Relaxed point defects in MgBeSn2As4 (I-4)

Each is one defect in a periodic cell, named by the atoms that it adds and removes. Nearby atoms may have rearranged, and its site needn't be the most stable one. Unless it was free, the lattice is the bulk crystal's, which may come from another functional.

Be in place of one As atom (As23Be7Mg6Sn12, charge +5), loosely relaxed in r2SCAN+rVV10:
48
Lattice="2.8934 -8.6802 -5.8646 2.8934 8.6802 -5.8646 8.6802 -2.8934 5.8646" pbc="T T T"
Be 5.884 -2.983 -8.788
Sn 8.929 -0.315 -8.66
Be 4.956 3.65 -8.353
As 4.758 1.503 -7.751
As 4.927 -4.852 -7.508
As 7.105 -1.647 -7.413
Mg 3.053 -2.914 -6.006
Mg 3.035 2.82 -6.008
Mg 8.682 -3.043 -5.861
Sn 11.507 -0.087 -5.905
Sn 5.739 5.812 -5.876
Sn 5.9 0.042 -5.807
Sn 5.447 -6.102 -5.111
As 4.175 -1.267 -4.378
As 9.914 -1.366 -4.319
As 4.201 4.425 -4.337
As 7.33 -4.551 -4.244
As 13.277 -4.55 -4.238
As 7.434 1.382 -4.228
Sn 11.559 -2.956 -3.071
Be 3.754 -6.398 -2.995
Be 8.736 -5.811 -2.977
Sn 5.829 -2.8 -3.028
Be 2.809 0.029 -3.05
Be 8.726 0.011 -2.958
Sn 5.858 3 -2.88
As 4.151 -4.472 -1.764
As 10.133 1.271 -1.669
As 3.641 1.802 -1.682
As 10.032 -10.32 -1.579
As 7.366 -7.096 -1.635
As 10.045 -4.527 -1.634
As 1.602 -1.253 -1.637
As 7.337 -1.198 -1.632
As 7.489 4.53 -1.538
Mg 5.724 -5.805 -0.093
Sn 8.653 -2.894 -0.142
Mg 5.758 0.194 -0.108
Sn 8.827 2.844 -0.051
Mg 11.558 5.7 -0.021
As 10.229 -7.278 1.373
As 7.003 -4.151 1.41
As 4.63 -1.598 1.397
As 10.296 -1.627 1.373
As 7.158 1.602 1.533
Sn 8.613 -5.655 2.803
Sn 8.683 -0.135 2.792
Be 5.856 -2.907 2.909

Be in place of one As atom (As23Be7Mg6Sn12, charge -1), relaxed in r2SCAN+rVV10:
48
Lattice="2.8934 -8.6802 -5.8646 2.8934 8.6802 -5.8646 8.6802 -2.8934 5.8646" pbc="T T T"
Be 5.68 2.759 -8.904
Be 5.811 -2.827 -8.834
As 4.494 -4.173 -7.531
As 7.131 -1.608 -7.439
As 4.404 1.628 -7.4
Sn 5.561 -6.019 -6.017
Sn 5.771 -0.011 -5.898
Mg 8.576 -2.989 -5.827
Sn 11.531 -0.007 -5.84
Mg 3.108 -8.252 -5.593
As 4.14 -1.36 -4.355
As 7.205 -4.657 -4.347
As 13.27 -4.319 -4.314
As 9.911 -1.362 -4.285
As 7.401 1.316 -4.333
As 4.206 4.523 -4.312
Be 4.519 -6.757 -3.96
Sn 5.737 -8.643 -3.055
Be 8.628 -5.825 -2.982
Sn 5.735 -2.955 -2.99
Be 2.901 -0.027 -2.972
Be 8.656 -0.002 -2.952
Sn 5.82 2.929 -2.972
Sn 11.546 -2.903 -2.901
As 4.143 -4.594 -1.672
As 4.253 1.284 -1.678
As 7.378 -7.127 -1.601
As 9.946 -4.555 -1.601
As 7.326 -1.33 -1.615
As 9.983 1.321 -1.568
As 7.361 4.552 -1.564
As 10.069 -10.276 -1.496
As 1.587 -1.168 -1.464
Mg 11.557 -5.875 -0.056
Mg 5.8 -5.799 -0.071
Sn 2.962 -2.883 -0.021
Sn 8.658 -2.917 -0.023
Mg 5.779 0.008 -0.038
Mg 11.538 0.036 0.037
Sn 8.735 2.988 -0.003
As 7.087 1.625 1.508
As 10.249 -7.363 1.608
As 7.052 -4.221 1.574
As 4.56 -1.569 1.598
As 10.253 -1.59 1.563
Sn 8.649 0.031 2.899
Sn 8.698 -5.721 2.986
Be 5.838 -2.871 2.956

Be in place of one As atom (As23Be7Mg6Sn12, charge -3), loosely relaxed in r2SCAN+rVV10:
48
Lattice="2.8934 -8.6802 -5.8646 2.8934 8.6802 -5.8646 8.6802 -2.8934 5.8646" pbc="T T T"
Be 5.44 2.563 -9.086
Be 5.773 -2.834 -8.835
As 4.517 -4.161 -7.481
As 7.082 -1.541 -7.473
As 4.311 1.6 -7.406
Mg 8.712 -2.788 -5.968
Sn 5.735 -0.003 -5.885
Sn 5.703 -5.864 -5.825
Mg 2.86 2.975 -5.784
Mg 3.116 -8.265 -5.466
As 7.539 -4.475 -4.488
As 13.2 -4.361 -4.329
As 4.146 -1.343 -4.284
As 9.952 -1.267 -4.308
As 7.351 1.364 -4.326
As 4.241 4.585 -4.318
Be 4.435 -6.718 -4.004
Sn 5.782 -3.102 -3.099
Sn 5.702 -8.505 -3.048
Be 8.616 -5.803 -2.975
Be 8.611 0.01 -2.954
Sn 11.485 -2.928 -2.924
Be 2.844 -0.059 -2.869
Sn 5.724 2.93 -2.934
As 4.364 -5.218 -2.312
As 9.927 -4.56 -1.573
As 7.264 -1.368 -1.63
As 4.191 1.284 -1.577
As 9.949 1.305 -1.558
As 7.386 4.527 -1.609
As 7.341 -7.039 -1.538
As 10.111 -10.316 -1.439
As 1.627 -1.261 -1.326
Mg 5.654 -5.686 -0.105
Sn 8.682 -8.617 -0.031
Mg 11.582 -5.829 -0.029
Sn 3.282 -3.056 -0.026
Sn 8.646 -2.897 -0.011
Mg 5.734 -0.057 0.02
Sn 8.67 2.95 0.014
As 10.235 -7.328 1.592
As 7.019 -4.188 1.575
As 10.28 -1.598 1.591
As 7.066 1.571 1.56
As 4.505 -1.488 1.76
Sn 8.698 -5.691 3.033
Be 5.863 -2.799 2.972
Sn 8.678 0.009 2.966

Be in place of one As atom (As23Be7Mg6Sn12, charge +2, atomic moments summing to 0.6 μB), loosely relaxed in r2SCAN+rVV10:
48
Lattice="2.8934 -8.6802 -5.8646 2.8934 8.6802 -5.8646 8.6802 -2.8934 5.8646" pbc="T T T"
Be 5.781 -2.892 -8.876
Be 5.428 3.129 -8.628
As 4.454 -4.212 -7.548
As 7.093 -1.678 -7.472
As 4.428 1.546 -7.506
Sn 5.337 -6.138 -5.98
Sn 5.78 -0.034 -5.946
Mg 3.171 -8.492 -5.768
Mg 8.585 -3.05 -5.846
Sn 11.535 -0.143 -5.795
Mg 8.725 2.776 -5.79
Sn 5.854 5.753 -5.812
As 4.032 -1.279 -4.472
As 7.006 -4.686 -4.362
As 13.259 -4.38 -4.351
As 9.835 -1.392 -4.292
As 7.311 1.278 -4.309
As 4.178 4.438 -4.345
Sn 5.615 -8.741 -3.182
Sn 5.676 -2.731 -3.078
Be 8.638 -5.812 -3.046
Sn 11.517 -2.951 -2.995
Be 2.869 0.008 -3.015
Be 8.634 0.009 -2.967
Sn 5.739 2.883 -2.923
Sn 11.539 2.942 -2.898
Be 8.688 5.769 -2.86
Be 6.102 -5.683 -2.58
As 7.381 -7.247 -1.715
As 4.263 -4.547 -1.73
As 9.886 -4.531 -1.655
As 1.665 -1.319 -1.566
As 7.321 -1.289 -1.636
As 4.149 1.248 -1.629
As 9.984 1.271 -1.613
As 7.333 4.487 -1.574
As 10.067 -10.302 -1.529
Mg 11.526 -5.84 -0.173
Sn 8.625 -2.902 -0.051
Mg 5.758 0.018 -0.074
Sn 8.742 2.933 -0.05
Mg 11.549 -0.035 -0.041
As 10.212 -7.315 1.499
As 10.215 -1.583 1.53
As 7.062 1.63 1.456
As 7.031 -4.198 1.564
As 4.595 -1.593 1.57
Sn 8.606 0.041 2.847

Be in place of one As atom (As23Be7Mg6Sn12, charge +4, atomic moments summing to 0.6 μB), loosely relaxed in r2SCAN+rVV10:
48
Lattice="2.8934 -8.6802 -5.8646 2.8934 8.6802 -5.8646 8.6802 -2.8934 5.8646" pbc="T T T"
Be 5.893 -2.943 -8.827
Sn 8.662 -0.018 -8.66
Be 6.894 1.926 -8.611
Be 5.166 3.51 -8.471
As 4.745 1.471 -7.706
As 4.916 -4.784 -7.622
As 7.125 -1.71 -7.373
Mg 3.064 -2.98 -6.018
Mg 3.045 2.849 -6.047
Sn 11.549 -0.081 -5.878
Mg 8.701 2.851 -5.885
Mg 8.696 -3.066 -5.825
Sn 5.872 -0.049 -5.801
Sn 5.358 -6.117 -5.22
As 4.136 -1.316 -4.357
As 4.21 4.457 -4.386
As 7.289 -4.615 -4.284
As 13.293 -4.499 -4.279
As 9.93 -1.362 -4.306
As 7.393 1.344 -4.246
Sn 11.567 -2.96 -3.055
Be 2.787 0.047 -3.07
Be 8.715 -5.832 -2.981
Sn 5.814 -2.867 -3.035
Be 8.69 0.005 -2.955
Sn 5.851 3.02 -2.921
As 4.219 -4.552 -1.711
As 10.097 1.279 -1.674
As 3.629 1.852 -1.748
As 10.068 -10.303 -1.576
As 7.442 -7.086 -1.569
As 10.051 -4.567 -1.648
As 7.316 -1.251 -1.643
As 1.607 -1.245 -1.634
As 7.476 4.558 -1.569
Sn 8.647 -2.935 -0.15
Mg 5.761 0.13 -0.083
Sn 8.823 2.883 -0.076
Sn 2.899 -2.841 -0.021
Mg 0.083 0.02 0.014
As 10.292 -1.619 1.322
As 10.19 -7.212 1.425
As 6.975 -4.093 1.464
As 4.481 -1.438 1.522
As 7.149 1.627 1.489
Sn 8.676 -0.112 2.74
Sn 8.584 -5.63 2.832
Be 5.801 -2.796 2.901

Be in place of one As atom (As23Be7Mg6Sn12, charge -2, atomic moments summing to 0.5 μB), loosely relaxed in r2SCAN+rVV10:
48
Lattice="2.8934 -8.6802 -5.8646 2.8934 8.6802 -5.8646 8.6802 -2.8934 5.8646" pbc="T T T"
Be 5.585 2.664 -8.968
Be 5.789 -2.847 -8.836
As 4.523 -4.181 -7.489
As 7.107 -1.588 -7.466
As 4.368 1.601 -7.389
Mg 2.913 -2.958 -5.896
Mg 8.681 -2.853 -5.907
Sn 5.756 -0.026 -5.886
Sn 5.663 -5.906 -5.84
Mg 3.047 -8.26 -5.512
As 7.436 -4.498 -4.403
As 13.221 -4.365 -4.32
As 4.155 -1.357 -4.293
As 9.96 -1.298 -4.301
As 7.38 1.321 -4.329
As 4.216 4.536 -4.331
Be 4.427 -6.783 -4.004
Sn 5.683 -8.596 -3.105
Be 8.642 -5.804 -2.976
Sn 5.787 -3.008 -3.013
Be 8.649 -0.001 -2.953
Sn 5.772 2.915 -2.961
Sn 11.527 -2.915 -2.915
Be 2.876 -0.026 -2.909
As 4.152 -4.719 -1.803
As 7.365 -7.122 -1.628
As 9.961 -4.557 -1.576
As 7.32 -1.333 -1.61
As 4.208 1.308 -1.604
As 9.972 1.313 -1.574
As 7.375 4.526 -1.597
As 10.067 -10.316 -1.498
As 1.544 -1.165 -1.418
Mg 5.781 -5.817 -0.097
Sn 3.019 -2.913 -0.078
Sn 8.679 -8.643 -0.022
Sn 8.662 -2.911 -0.017
Mg 5.762 -0.015 -0.019
Mg 11.528 0.044 0.046
Sn 8.7 2.95 0.004
As 7.035 -4.227 1.546
As 7.081 1.585 1.543
As 10.262 -7.355 1.6
As 4.521 -1.566 1.624
As 10.271 -1.596 1.577
Be 5.835 -2.874 2.931
Sn 8.677 0.01 2.944
Sn 8.694 -5.716 2.98

Be in place of one Sn atom (As24Be7Mg6Sn11, charge -2), relaxed in r2SCAN+rVV10:
48
Lattice="2.8934 -8.6802 -5.8646 2.8934 8.6802 -5.8646 8.6802 -2.8934 5.8646" pbc="T T T"
Be 5.864 -2.851 -8.704
Sn 8.592 -0.048 -8.689
Be 5.735 2.841 -8.708
As 4.467 -4.173 -7.405
As 6.934 -1.455 -7.23
As 4.651 1.457 -7.234
Sn 5.796 -5.808 -5.853
Mg 8.634 -2.864 -5.921
Be 5.788 -0.003 -5.879
Mg 2.958 2.865 -5.922
Sn 5.778 5.777 -5.855
Mg 2.911 8.671 -5.85
Mg 2.934 -2.826 -5.792
Sn 11.573 0.012 -5.846
Mg 8.62 2.83 -5.834
As 4.343 -1.132 -4.483
As 7.238 1.132 -4.496
As 4.174 -7.102 -4.254
As 7.396 -4.456 -4.286
As 9.992 -1.349 -4.276
As 4.168 4.465 -4.259
As 13.204 -4.48 -4.25
Sn 5.726 -2.812 -3.03
Be 2.947 -0.061 -3.035
Be 8.627 0.041 -3.041
Sn 5.838 2.791 -3.038
Be 8.682 -5.782 -2.938
Sn 11.568 2.895 -2.929
Be 8.663 5.777 -2.935
Sn 11.67 -2.835 -2.834
As 9.993 -10.292 -1.559
As 7.358 -7.069 -1.571
As 4.223 -4.473 -1.587
As 10.014 -4.505 -1.573
As 1.601 -1.271 -1.596
As 7.351 -1.274 -1.608
As 4.197 1.272 -1.602
As 9.975 1.264 -1.595
As 7.337 4.462 -1.597
Sn 8.658 -2.891 -0.033
Mg 5.765 -0.014 -0.009
Sn 8.697 2.903 0.005
As 10.29 -1.582 1.547
As 10.31 -7.369 1.605
As 7.053 -4.218 1.559
As 4.461 -1.559 1.612
As 7.075 1.568 1.568
Sn 8.697 -0.007 2.938

Be in place of one Sn atom (As24Be7Mg6Sn11, charge -1, atomic moments summing to 0.5 μB), loosely relaxed in r2SCAN+rVV10:
48
Lattice="2.8934 -8.6802 -5.8646 2.8934 8.6802 -5.8646 8.6802 -2.8934 5.8646" pbc="T T T"
Be 5.819 -2.859 -8.73
Sn 8.631 -0.002 -8.727
Be 5.767 2.846 -8.718
As 4.456 -4.167 -7.418
As 6.854 -1.358 -7.313
As 4.722 1.351 -7.302
Sn 5.799 -5.787 -5.874
Mg 8.6 -2.825 -5.912
Mg 2.976 2.825 -5.907
Sn 5.78 5.779 -5.858
Mg 2.934 -2.834 -5.788
Mg 8.627 2.836 -5.819
Be 5.791 -0.011 -5.722
As 7.258 1.156 -4.454
As 4.327 -1.159 -4.444
As 4.187 -7.09 -4.277
As 13.191 -4.482 -4.286
As 7.39 -4.442 -4.3
As 9.986 -1.327 -4.29
As 4.172 4.455 -4.276
Sn 5.731 -2.825 -3.008
Be 2.944 -0.058 -3.013
Be 8.637 0.033 -3.012
Sn 5.828 2.799 -3.015
Be 8.683 -5.776 -2.95
Sn 11.624 -2.883 -2.877
Be 8.666 5.78 -2.926
As 10 -10.288 -1.567
As 7.366 -7.048 -1.561
As 4.23 -4.482 -1.573
As 10.002 -4.52 -1.565
As 1.602 -1.271 -1.587
As 7.353 -1.279 -1.601
As 4.193 1.273 -1.597
As 10 1.255 -1.596
As 7.319 4.482 -1.595
Sn 8.697 -8.661 0.009
Sn 8.653 -2.897 -0.026
Mg 0.02 -0.001 0.004
Mg 5.764 -0.017 -0.011
Sn 8.681 2.888 -0.001
As 10.294 -1.599 1.545
As 10.318 -7.378 1.614
As 7.055 -4.22 1.572
As 4.467 -1.568 1.612
As 7.067 1.563 1.565
Sn 8.687 -5.782 2.938
Sn 8.7 -0.005 2.924

Sn in place of one Be atom (As24Be5Mg6Sn13, charge +2), loosely relaxed in r2SCAN+rVV10:
48
Lattice="2.8934 -8.6802 -5.8646 2.8934 8.6802 -5.8646 8.6802 -2.8934 5.8646" pbc="T T T"
Be 5.781 -2.908 -8.807
Sn 8.722 -0.065 -8.757
Sn 5.781 2.894 -8.79
As 4.474 -4.19 -7.464
As 7.083 -1.63 -7.44
As 4.273 1.441 -7.267
Sn 5.852 -5.744 -5.927
Mg 8.674 -2.912 -5.873
Mg 2.979 -2.824 -5.94
Sn 11.502 -0.06 -5.93
Sn 5.833 -0.063 -5.8
Mg 8.759 2.81 -5.779
Sn 5.741 5.868 -5.798
As 4.304 -7.28 -4.473
As 7.405 -4.485 -4.275
As 13.181 -4.497 -4.292
As 9.941 -1.321 -4.29
As 7.399 1.304 -4.26
As 4.193 4.478 -4.268
As 4.18 -1.334 -4.25
Be 8.681 -5.821 -2.952
Sn 11.494 -2.984 -2.994
Sn 5.878 -2.828 -2.945
Be 2.915 0.027 -2.937
Be 8.701 0.008 -2.931
Sn 5.81 2.903 -2.922
Sn 11.516 2.973 -2.896
Be 8.664 5.779 -2.949
As 9.973 -10.287 -1.612
As 7.345 -7.069 -1.596
As 9.951 -4.538 -1.57
As 1.6 -1.261 -1.591
As 4.239 1.286 -1.589
As 9.993 1.303 -1.582
As 7.372 4.517 -1.574
As 7.415 -1.247 -1.549
As 4.391 -4.35 -1.378
Mg 11.474 5.711 -0.086
Sn 8.698 -2.887 0.004
Mg 5.798 0.011 -0.007
Sn 8.657 2.891 -0.006
Mg 11.496 0.079 0.073
As 10.137 -7.194 1.396
As 7.06 -4.17 1.568
As 4.533 -1.566 1.58
As 10.291 -1.584 1.592
As 7.071 1.572 1.571
Sn 8.673 -0.004 2.919

Sn in place of one Be atom (As24Be5Mg6Sn13, charge +1, atomic moments summing to 0.6 μB), loosely relaxed in r2SCAN+rVV10:
48
Lattice="2.8934 -8.6802 -5.8646 2.8934 8.6802 -5.8646 8.6802 -2.8934 5.8646" pbc="T T T"
Be 5.775 -2.912 -8.808
Sn 8.73 -0.089 -8.783
Sn 5.743 2.888 -8.801
As 4.478 -4.195 -7.465
As 7.077 -1.641 -7.437
As 4.243 1.408 -7.233
Sn 5.863 -5.758 -5.933
Mg 8.679 -2.899 -5.868
Mg 2.987 -2.817 -5.942
Sn 11.5 -0.013 -5.937
Sn 5.824 -0.074 -5.802
Mg 8.768 2.821 -5.78
Sn 5.756 5.863 -5.811
As 4.344 -7.274 -4.462
As 7.416 -4.486 -4.281
As 13.184 -4.491 -4.292
As 9.952 -1.3 -4.296
As 7.411 1.293 -4.277
As 4.194 4.486 -4.273
As 4.183 -1.336 -4.238
Be 8.664 -5.829 -2.953
Sn 11.477 -2.99 -2.977
Sn 5.873 -2.848 -2.924
Be 2.916 0.017 -2.934
Be 8.705 0.008 -2.934
Sn 5.817 2.896 -2.94
Be 8.663 5.788 -2.93
As 9.967 -10.285 -1.581
As 7.318 -7.061 -1.618
As 9.936 -4.564 -1.56
As 1.6 -1.256 -1.584
As 7.43 -1.243 -1.553
As 4.251 1.281 -1.597
As 9.996 1.302 -1.587
As 7.368 4.515 -1.572
As 4.393 -4.362 -1.367
Mg 11.503 5.732 -0.066
Sn 8.695 -2.892 0.002
Mg 5.808 0.005 -0.01
Sn 8.667 2.889 -0.01
Mg 11.491 0.077 0.076
As 10.113 -7.14 1.381
As 7.032 -4.135 1.568
As 4.562 -1.592 1.568
As 10.297 -1.594 1.593
As 7.068 1.579 1.573
Sn 8.664 -0.018 2.926
Sn 8.611 -5.682 2.951

Sn in place of one Mg atom (As64Be16Mg15Sn33, charge +2), relaxed in r2SCAN+rVV10:
128
Lattice="11.5736 11.5736 0 -11.5736 11.5736 0 0 11.5736 11.7293" pbc="T T T"
Mg 0.001 5.817 0.002
Sn -2.882 8.675 0.002
Sn -11.563 11.564 0.001
Sn 2.89 14.451 0.001
Mg 0.019 17.334 0.004
Mg -5.78 17.362 0.007
Sn 8.641 14.51 0.067
Sn 2.938 20.19 0.061
As -1.289 4.248 1.577
As -4.51 7.37 1.57
As 1.278 7.378 1.583
As -7.033 9.999 1.558
As -1.279 10 1.562
As 4.494 9.997 1.566
As -10.23 13.187 1.585
As -4.502 13.156 1.585
As 1.272 13.154 1.58
As 7.019 13.16 1.582
As -7.082 15.782 1.578
As -1.285 15.776 1.565
As 4.5 15.789 1.551
As -4.506 18.94 1.598
As 1.275 18.914 1.594
As -1.36 21.546 1.582
Sn 2.885 5.803 2.93
Be -5.769 8.687 2.938
Be -0.001 8.701 2.93
Be 5.776 8.702 2.928
Sn -2.885 11.574 2.926
Sn 2.883 11.577 2.924
Be -5.778 14.477 2.928
Be 0 14.477 2.93
Be 5.764 14.502 2.941
Be 11.518 14.492 2.929
Sn -2.886 17.349 2.932
Be 0.049 20.266 2.933
Sn 8.62 11.635 2.98
Sn 2.907 17.346 2.951
Sn 8.662 17.386 2.952
Sn 2.946 23.101 2.969
As -1.296 7.394 4.291
As -4.452 9.958 4.291
As 1.329 9.951 4.294
As -7.08 13.187 4.3
As -1.309 13.184 4.29
As 4.47 13.179 4.286
As -10.25 15.727 4.271
As -4.467 15.743 4.294
As 1.313 15.744 4.292
As 7.103 15.745 4.296
As -7.087 18.963 4.29
As -1.305 18.98 4.276
As 4.485 18.972 4.289
As -4.48 21.522 4.308
As 1.32 21.536 4.304
As -1.307 24.759 4.303
Sn 0.007 11.564 5.846
Mg -2.887 8.673 5.858
Sn 5.775 11.578 5.874
Mg -8.673 14.473 5.865
Mg -2.886 14.466 5.861
Mg 2.909 14.485 5.854
Mg 8.676 14.478 5.871
Sn -5.783 17.347 5.864
Sn 0.016 17.366 5.857
Sn 5.79 17.356 5.863
Mg -8.666 20.256 5.859
Mg -2.882 20.251 5.868
Mg 2.914 20.257 5.865
Sn 0.001 23.139 5.884
Sn 5.808 23.129 5.872
Sn -0.008 28.904 5.854
As -1.611 10.262 7.435
As -4.161 12.891 7.445
As 1.614 12.896 7.413
As -7.397 16.047 7.445
As -1.619 16.058 7.437
As 4.172 16.056 7.442
As -9.956 18.661 7.41
As -4.179 18.674 7.426
As 1.608 18.696 7.427
As 7.397 18.679 7.426
As -1.621 21.829 7.446
As 4.172 21.845 7.443
As -4.178 24.461 7.428
As 1.612 24.474 7.426
As -7.414 21.829 7.462
As -1.615 27.611 7.451
Be 2.906 11.644 8.789
Sn 0.061 14.526 8.755
Sn 5.808 14.491 8.777
Be -8.685 17.364 8.794
Be -2.886 17.385 8.796
Be 2.91 17.402 8.781
Be 8.667 17.362 8.786
Sn 5.768 20.244 8.778
Sn 11.526 20.198 8.751
Sn -5.771 20.262 8.8
Sn 0.002 20.267 8.803
Be 8.677 23.111 8.794
Be -2.89 23.164 8.794
Be 2.888 23.164 8.792
Sn -0.004 26.033 8.803
Sn 5.776 26.031 8.798
As -4.195 16.065 10.137
As -7.359 18.64 10.14
As -9.95 21.797 10.134
As 7.347 21.862 10.142
As -7.324 24.428 10.142
As 1.59 27.639 10.149
As -1.592 12.923 10.153
As 1.597 16.122 10.153
As -1.573 18.645 10.154
As 4.217 18.64 10.168
As -4.187 21.861 10.153
As 1.588 21.868 10.154
As -1.574 24.418 10.159
As 4.205 24.421 10.157
As -4.197 27.651 10.166
As -1.571 30.173 10.162
Sn 2.95 14.5 11.661
Mg -5.775 17.362 11.719
Sn 8.628 20.203 11.669
Sn 2.89 20.252 11.726
Mg 0.008 23.15 11.727
Mg 5.769 23.14 11.723
Mg -5.75 23.159 11.722
Sn -2.885 26.024 11.728

Mg in place of one Sn atom (As64Be16Mg17Sn31, charge -2), relaxed in r2SCAN+rVV10:
128
Lattice="11.5736 11.5736 0 -11.5736 11.5736 0 0 11.5736 11.7293" pbc="T T T"
Mg -5.781 5.788 0.007
Mg 0.005 5.791 0.007
Sn -2.889 8.686 -0.001
Mg -11.563 11.576 0.009
Mg -5.776 11.582 0.006
Mg 5.797 11.578 0.001
Sn -8.678 14.451 0.009
Sn 8.679 14.461 0.008
Mg -5.779 17.356 -0.001
Sn 2.894 20.235 0.002
As 1.285 13.17 1.533
As -1.287 15.769 1.511
As -1.285 4.214 1.578
As -4.503 7.371 1.581
As 1.281 7.364 1.592
As -7.079 10.004 1.564
As -1.268 10.013 1.552
As 4.497 9.995 1.56
As 7.074 13.144 1.595
As -10.302 13.155 1.6
As -4.516 13.175 1.58
As -7.083 15.793 1.574
As 4.514 15.771 1.568
As -4.506 18.94 1.579
As 1.262 18.93 1.574
As -1.29 21.572 1.57
Be -5.789 8.699 2.93
Be -0.007 8.704 2.925
Be 5.784 8.693 2.929
Sn -2.903 11.58 2.911
Sn 2.88 11.593 2.903
Be -5.797 14.476 2.934
Be -0.001 14.482 2.895
Be 5.794 14.484 2.934
Sn -2.883 17.337 2.902
Sn 2.901 17.361 2.914
Be 0.001 20.26 2.926
Sn -8.703 17.347 2.967
Sn 8.681 17.374 2.953
Sn 2.889 23.144 2.957
Sn -2.875 23.158 2.966
Be -0.004 26.058 2.964
As -1.291 7.407 4.287
As -4.466 9.965 4.293
As 1.329 9.964 4.283
As -7.109 13.202 4.302
As -1.307 13.186 4.273
As 4.478 13.177 4.281
As -10.273 15.747 4.347
As -4.467 15.745 4.286
As 1.321 15.74 4.278
As 7.118 15.731 4.3
As -7.094 18.963 4.293
As -1.317 18.957 4.277
As 4.479 18.965 4.29
As -4.47 21.53 4.296
As 1.301 21.521 4.292
As -1.293 24.751 4.338
Mg -2.883 8.682 5.857
Mg 2.895 8.681 5.865
Sn -0.004 11.562 5.855
Mg -2.888 14.466 5.855
Mg 2.902 14.472 5.856
Sn -5.798 17.333 5.871
Sn 0.004 17.351 5.855
Sn 5.799 17.35 5.862
Mg -2.884 20.251 5.862
Mg 2.896 20.261 5.857
Sn -5.782 23.146 5.867
Sn 5.774 23.142 5.862
Sn 0.067 23.152 5.918
Mg 2.851 25.98 5.924
Mg -2.848 26.103 5.916
Sn -0.073 28.906 5.921
As -4.186 12.899 7.427
As 1.606 12.891 7.423
As -1.618 16.049 7.444
As 4.174 16.043 7.444
As -9.966 18.673 7.42
As -4.189 18.678 7.422
As 1.602 18.683 7.43
As 7.385 18.693 7.426
As -7.401 21.832 7.443
As -1.624 21.837 7.433
As 4.171 21.827 7.447
As -4.167 24.463 7.423
As -1.614 10.259 7.451
As -7.427 16.048 7.454
As 1.583 24.461 7.501
As -1.613 27.623 7.511
Be -2.902 11.589 8.794
Be 2.892 11.585 8.796
Sn -0.002 14.469 8.798
Be -2.899 17.383 8.796
Be 2.896 17.378 8.793
Be 8.67 17.372 8.753
Sn -5.788 20.258 8.815
Sn -0.007 20.279 8.795
Sn 5.784 20.258 8.783
Be -2.889 23.159 8.828
Be 2.894 23.173 8.756
Sn -5.766 26.046 8.798
Sn 5.762 26.04 8.803
Mg -0.005 26.054 8.799
Be 2.884 28.961 8.839
Sn 0.002 31.808 8.797
As -1.569 24.433 10.084
As 1.596 27.634 10.09
As -1.575 12.85 10.164
As -4.204 16.072 10.153
As 1.588 16.075 10.158
As -7.347 18.645 10.161
As -1.569 18.641 10.16
As 4.215 18.639 10.163
As -9.993 21.858 10.157
As -4.209 21.862 10.153
As 1.588 21.876 10.154
As 7.373 21.856 10.16
As -7.357 24.427 10.154
As 4.209 24.418 10.17
As -4.194 27.651 10.163
As -1.573 30.191 10.157
Sn 2.882 20.248 11.725
Mg -0.051 23.195 11.672
Sn -2.868 25.96 11.67
Sn 2.882 26.1 11.677
Mg 0.071 28.894 11.673
Sn -2.879 31.808 11.724
